Relaxed point defects in Nb2Zr3Al3 (P63/mcm)

Each is one defect in a periodic cell, named by the atoms that it adds and removes. Nearby atoms may have rearranged, and its site needn't be the most stable one. Unless it was free, the lattice is the bulk crystal's, which may come from another functional.

One interstitial He atom (Al6HeNb4Zr6), relaxed in r2SCAN with the lattice free:
17
Lattice="0.0003 -0.0002 -5.4985 -4.0844 -7.0753 0.0003 -8.1688 0 0.0001" pbc="T T T"
Zr -10.055 -7.046 -4.359
Zr -5.154 -5.159 -4.358
Zr -9.239 -1.858 -4.358
Al -7.259 -7.046 -4.119
Al -10.637 -4.281 -4.12
Al -6.552 -2.736 -4.119
Nb -8.149 -4.687 -2.851
Nb -4.064 -2.329 -2.851
He -4.07 -7.047 -2.422
Al -9.017 -7.046 -1.574
Al -5.674 -4.259 -1.573
Al -9.758 -2.758 -1.572
Zr -6.211 -7.046 -1.34
Zr -11.161 -5.187 -1.341
Zr -7.076 -1.83 -1.34
Nb -8.149 -4.688 -0.096
Nb -4.065 -2.329 -0.096
